Relaxed structures: amorphous Co80B12Hf8

A learned potential made each cell by melting and quenching, and DFT then relaxed it at 0 K.

A cell of the glass, with its volume free (12 B, 80 Co and 8 Hf atoms), relaxed in r2SCAN:
100
Lattice="10.3372 0 0 0 10.3372 0 0 0 10.3372" pbc="T T T"
B 5.383 0.439 0.333
Co 10.253 2.091 0.302
Co 2.387 8.313 0.332
Co 1.374 5.891 0.564
Co 8.196 7.061 0.654
Co 0.556 10.218 0.775
Co 8.418 0.935 0.904
Hf 6.419 2.636 0.905
Co 5.649 6.715 0.949
Co 3.263 4.032 1.091
Co 4.762 8.915 1.105
Co 2.082 1.885 1.227
Co 9.59 5.366 1.403
Co 7.256 5.061 1.636
Co 8.847 9.073 1.573
Co 4.226 1.093 1.708
Co 1.063 3.958 1.885
Co 9.016 3.168 2.121
Co 2.403 10.01 2.056
Co 6.569 0.059 2.194
B 3.236 8.146 2.198
Co 2.873 6.13 2.295
Hf 0.704 7.895 2.4
Co 5.042 4.95 2.454
Co 6.751 8.055 2.5
B 7.613 1.636 2.821
Co 9.438 0.589 2.968
Co 4.337 2.897 2.958
Co 8.657 6.926 3.042
Co 0.704 2.198 3.318
Co 4.506 9.702 3.302
B 8.496 4.973 3.363
Co 4.655 7.31 3.371
Co 7.069 3.459 3.582
Co 0.396 5.456 3.615
Co 2.608 4.146 3.773
Co 2.775 1.203 3.863
B 8.778 2.302 3.944
Co 6.516 5.927 4.048
Co 8.821 8.991 4.04
Co 5.472 1.273 4.109
Co 2.673 8.664 4.127
B 4.378 5.615 4.445
Co 0.9 10.138 4.366
Co 2.451 6.447 4.62
Co 7.641 0.795 4.776
Co 9.518 3.933 4.819
Co 0.343 7.569 4.929
Co 5.296 3.841 4.994
Hf 6.335 8.93 5.062
Co 9.825 1.463 5.391
Co 1.397 2.965 5.41
Co 3.688 2.368 5.64
Hf 8.559 6.386 5.645
Co 3.831 10.185 5.624
Co 7.654 3.139 5.925
Co 4.341 7.279 5.987
Co 3.4 4.811 6.142
Co 0.906 5.148 6.088
Co 1.921 8.669 6.265
Co 5.886 1.463 6.449
Co 1.657 0.804 6.513
Co 6.293 5.238 6.511
Hf 9.636 9.546 6.549
B 8.082 1.326 6.726
B 2.397 6.608 6.657
Co 6.508 7.568 7.3
Co 8.931 4.704 7.439
Co 0.404 7.103 7.464
Co 4.97 9.468 7.526
Co 7.278 10.023 7.46
Co 2.278 3.211 7.649
B 2.859 9.848 7.63
Co 3.73 1.303 7.682
Hf 10.051 2.373 7.747
Co 4.806 3.427 7.726
B 0.5 4.606 8.014
Co 4.552 5.852 8.016
Co 7.04 3.285 8.152
Co 3.04 7.838 8.179
Co 8.635 7.76 8.275
Co 2.131 5.558 8.361
Co 1.2 9.277 8.673
Co 5.726 1.144 8.847
Co 7.982 1.478 9.041
Hf 7.118 5.762 9.081
Co 1.697 1.175 9.164
B 3.487 4.292 9.158
Co 5.054 7.821 9.244
Co 9.517 10.17 9.216
B 1.444 7.19 9.296
Co 9.929 5.758 9.403
Co 3.695 10.049 9.578
Co 3.862 2.304 9.849
Co 1.421 3.666 9.79
Hf 7.053 9.191 9.945
Co 8.729 3.773 10.008
Co 5.213 4.56 10.175
Co 3.576 6.29 10.202
Co 10.168 8.018 10.207

A cell of the glass, with its volume free (12 B, 80 Co and 8 Hf atoms), relaxed in r2SCAN:
100
Lattice="10.3191 0 0 0 10.3191 0 0 0 10.3191" pbc="T T T"
Co 3.693 2.544 0.077
Co 9.171 7.872 0.162
Co 7.709 4.186 0.311
Co 5.299 4.867 0.602
Co 8.194 1.491 0.705
Co 3 5.072 0.726
Co 5.359 9.174 0.91
Hf 1.168 8.99 0.991
B 2.42 0.954 1.05
Co 0.343 1.164 1.131
Co 6.09 2.695 1.152
Co 9.831 3.226 1.361
Hf 0.252 5.706 1.419
Co 7.808 6.189 1.393
Co 2.01 2.946 1.757
Co 7.308 8.349 1.798
Co 9.068 9.852 1.825
Co 2.529 7.034 1.945
Co 4.217 1.077 2.033
B 7.834 3.063 2.038
Hf 5.069 6.79 2.104
Co 6.666 0.442 2.274
Co 3.441 9.214 2.268
Co 4.367 3.469 2.388
Co 6.436 4.686 2.731
Co 9.548 7.694 2.853
Co 1.745 0.686 2.999
Co 8.723 4.527 3.079
Co 0.821 4.093 3.332
Co 3.08 5.038 3.304
Hf 9.194 1.727 3.508
Co 5.531 8.87 3.511
Co 6.797 2.551 3.698
B 4.946 1.777 3.759
Co 1.385 6.476 3.793
Co 7.458 6.809 3.756
Co 1.76 8.692 3.879
Co 7.892 9.18 3.93
Co 10.137 9.752 4.011
Co 3.649 7.522 4.341
Co 3.834 0.017 4.446
Co 9.728 5.939 4.54
Hf 2.639 2.584 4.594
Co 6.373 0.387 4.745
Co 5.073 3.805 4.7
Co 5.405 6.101 4.671
B 1.867 0.143 5.011
Co 10.056 3.591 5.22
B 3.669 5.011 5.227
Hf 7.582 4.637 5.426
Co 0.421 1.395 5.511
B 7.471 1.994 5.519
Co 1.726 4.854 5.574
Co 9.114 7.891 5.611
Co 4.883 1.822 5.83
Co 8.647 0.133 5.864
Co 1.142 7.066 6.095
Hf 6.272 8.156 6.128
Co 2.827 8.791 6.176
Co 0.556 9.335 6.191
Co 3.587 6.454 6.535
Co 9.893 5.338 6.832
Co 4.605 10.092 6.789
Co 2.522 0.985 6.912
Co 8.819 2.446 6.98
Co 6.294 3.156 6.958
Co 3.688 3.841 7.029
Co 6.792 0.755 7.162
Co 5.764 5.64 7.235
Co 1.084 2.996 7.261
Co 8.128 6.762 7.41
Co 0.115 0.621 7.688
Co 1.75 5.326 7.91
B 2.308 7.325 7.886
Co 8.289 9.081 7.925
Co 0.056 7.876 8.093
Co 4.248 8.158 8.077
Co 4.623 1.733 8.214
B 10.07 4.041 8.322
Co 7.912 4.462 8.268
B 8.481 0.783 8.396
B 2.729 2.615 8.432
Co 1.928 9.261 8.491
Co 5.878 9.572 8.691
Co 3.978 5.955 8.905
Co 7.125 2.225 9.023
Co 5.476 3.936 8.953
B 3.249 4.141 9.12
Co 9.612 5.934 9.225
Co 9.672 2.256 9.304
Co 1.647 1.208 9.417
Hf 6.578 6.994 9.478
Co 9.789 10.084 9.692
Co 1.288 3.783 9.768
Co 1.548 6.826 9.769
B 9.584 4.14 9.982
Co 3.552 10.218 9.998
Co 5.626 0.947 10.243
Co 7.552 9.716 10.21
Co 3.591 7.846 10.293

A cell of the glass, with its volume free (12 B, 80 Co and 8 Hf atoms), relaxed in r2SCAN:
100
Lattice="10.3127 0 0 0 10.3127 0 0 0 10.3127" pbc="T T T"
B 7.523 6.062 0.115
Co 9.201 1.304 0.162
Co 3.983 2.08 0.265
Co 4.789 6.552 0.389
Co 1.307 2.092 0.658
Co 6.827 7.919 0.651
Co 0.739 7.952 0.809
Co 0.433 4.457 1.034
Hf 5.252 10.007 1.019
Co 2.824 3.973 1.053
Co 5.215 3.971 1.109
Co 8.655 9.291 1.146
Hf 8.026 3.631 1.216
Co 3.253 8.204 1.186
Co 9.009 6.216 1.438
Co 0.421 10.285 1.722
Co 6.454 5.857 1.842
Co 2.9 0.809 2.001
Co 7.687 0.956 1.999
Co 5.546 2.003 2.442
Co 9.949 2.156 2.385
Hf 2.302 6.179 2.495
Co 5.088 7.738 2.639
Co 1.668 3.16 2.905
Co 7.083 9.079 2.886
Co 3.999 4.044 3.083
B 8.278 5.273 3.053
Hf 9.851 7.943 3.078
Co 2.071 8.938 3.059
Co 6.523 4.186 3.401
Co 10.28 5 3.434
Co 4.333 9.886 3.547
Co 8.042 2.573 3.735
Co 1.194 0.923 3.777
Co 7.353 6.855 3.765
Co 9.174 0.383 3.934
Co 3.535 1.864 3.978
B 5.231 2.882 4.304
Hf 4.979 5.935 4.588
Hf 6.516 0.682 4.69
Co 2.142 4.562 4.661
Co 10.253 2.931 4.783
Co 1.474 6.883 4.861
Co 3.47 8.068 4.889
Co 5.865 8.391 4.924
Co 8.305 4.688 5.042
Co 8.2 8.761 5.058
Co 0.621 9.096 5.07
Co 2.7 0.02 5.261
Co 9.363 6.814 5.283
Co 4.029 3.842 5.649
Co 2.039 2.385 5.777
Co 6.431 3.321 5.829
Co 0.283 5.005 6.001
B 8.561 0.089 6.091
Co 8.447 2.196 6.101
Co 0.271 0.846 6.164
Co 4.524 1.677 6.185
Co 7.058 6.627 6.163
Co 4.764 9.775 6.494
B 0.586 7.055 6.713
Co 4.902 7.515 6.995
Co 2.183 8.559 6.951
Co 9.739 8.826 7.048
Hf 2.844 5.91 7.112
B 1.579 3.812 7.155
Co 5.439 5.083 7.243
Co 7.226 8.894 7.247
Co 6.689 0.931 7.343
Co 7.79 4.549 7.375
Co 2.586 0.654 7.508
Co 9.982 3.246 7.551
Co 8.946 6.647 7.574
Co 3.428 3.061 7.775
B 0.811 9.994 7.852
Co 8.955 0.632 7.984
Co 5.735 2.896 8.105
B 3.726 9.327 8.097
Co 0.538 5.413 8.274
Co 6.818 6.759 8.632
Co 4.675 0.82 8.711
Co 0.662 1.522 8.72
B 4.8 6.371 8.679
Co 0.879 7.644 8.692
Co 8.073 2.673 8.824
Co 5.471 8.724 9.02
Co 3.325 7.682 9.085
B 2.607 1.892 9.179
Co 1.678 3.739 9.225
Co 4.031 4.617 9.39
Co 6.438 4.6 9.523
Co 8.959 4.945 9.505
Co 7.369 10.118 9.545
Co 9.997 9.586 9.557
Co 8.878 7.564 9.692
B 10.003 3.141 9.828
Hf 2.24 9.937 9.946
Co 2.161 6.028 10.175
B 0.126 6.229 10.223
Co 6.44 1.888 10.28

A cell of the glass, with its volume free (12 B, 80 Co and 8 Hf atoms), relaxed in r2SCAN:
100
Lattice="10.3225 0 0 0 10.3225 0 0 0 10.3225" pbc="T T T"
Co 2.993 4.373 0.204
Hf 2.97 7.068 0.341
Co 0.301 1.486 0.476
Co 2.973 1.769 0.458
B 6.63 2.516 0.485
Co 5.253 5.747 0.483
B 1.423 3.208 0.693
Co 5.546 8.102 0.836
Co 9.148 9.496 0.761
Co 7.554 6.727 1.248
Co 0.987 5.196 1.269
Co 6.961 0.48 1.448
Co 9.984 7.37 1.422
B 4.504 4.186 1.538
Hf 1.638 9.621 1.654
Co 4.636 10.088 1.698
Co 8.197 2.694 1.751
Co 9.018 5.031 1.838
Co 5.094 2.288 1.936
Co 6.629 4.499 2.219
Co 0.166 3.043 2.33
B 3.341 1.316 2.395
Co 2.673 3.28 2.417
Co 3.214 5.602 2.426
Co 9.481 0.757 2.607
Co 3.554 8.012 2.691
Co 5.545 6.606 2.835
Co 1.41 7.061 2.935
Hf 7.507 8.785 2.936
B 7.628 1.221 3.082
Co 1.439 1.3 3.262
B 7.441 6.172 3.251
Co 10.107 8.934 3.339
Co 4.756 4.186 3.567
Co 0.728 4.893 3.61
Co 5.758 0.583 3.731
Co 9.292 6.614 3.747
Co 3.386 10.206 3.676
Co 6.633 2.713 3.937
Co 8.746 3.827 3.863
Co 5.123 8.693 4.135
Co 3.852 2.13 4.3
B 0.03 0.269 4.519
Co 2.632 4.272 4.799
Co 8.287 0.854 4.851
Hf 3.995 6.341 5.001
Hf 1.94 8.703 5.003
Co 6.817 7.346 5.129
Hf 6.819 4.849 5.321
Co 1.132 6.371 5.347
Hf 0.47 2.823 5.386
Co 1.954 0.762 5.537
B 4.603 3.675 5.511
Co 4.346 0.289 5.73
Co 9.5 5.193 5.737
Co 6.629 9.772 5.662
Hf 9.124 8.574 5.769
Co 5.969 1.912 6.089
Co 8.279 2.718 6.304
Co 4.737 8.363 6.396
Co 9.956 0.609 6.511
Co 3.073 2.595 6.573
B 3.706 4.598 6.733
Co 1.805 4.877 7.053
Co 5.69 6.24 7.235
Co 8.234 6.487 7.222
Co 2.71 7.203 7.366
Co 7.855 0.365 7.497
Co 5.278 3.728 7.473
Co 0.246 6.866 7.518
Co 6.831 8.348 7.485
Co 0.919 9.132 7.476
Co 3.163 9.763 7.463
Co 1.391 1.321 7.743
Co 5.504 0.022 7.887
Co 7.6 4.394 7.917
Co 9.939 4.487 7.898
Co 9.518 2.272 8.238
B 3.351 3.66 8.391
Co 6.763 2.222 8.462
Co 3.786 1.598 8.559
Co 3.907 5.532 8.598
Co 8.88 8.276 8.663
Co 4.746 7.906 8.765
B 2.457 8.54 8.857
Co 9.827 0.008 8.97
Co 1.491 3.147 8.978
B 5.888 4.999 8.987
Co 1.271 5.608 9.253
Co 6.941 6.772 9.31
Co 1.788 0.021 9.51
Co 9.276 6.055 9.743
Co 7.018 9.397 9.728
Co 0.657 8.067 9.76
Co 5.032 3.394 9.94
Co 3.925 9.691 9.886
Co 8.252 1.385 10.038
Co 5.497 1.017 10.093
Co 9.78 3.698 10.266
Co 7.435 4.353 10.296
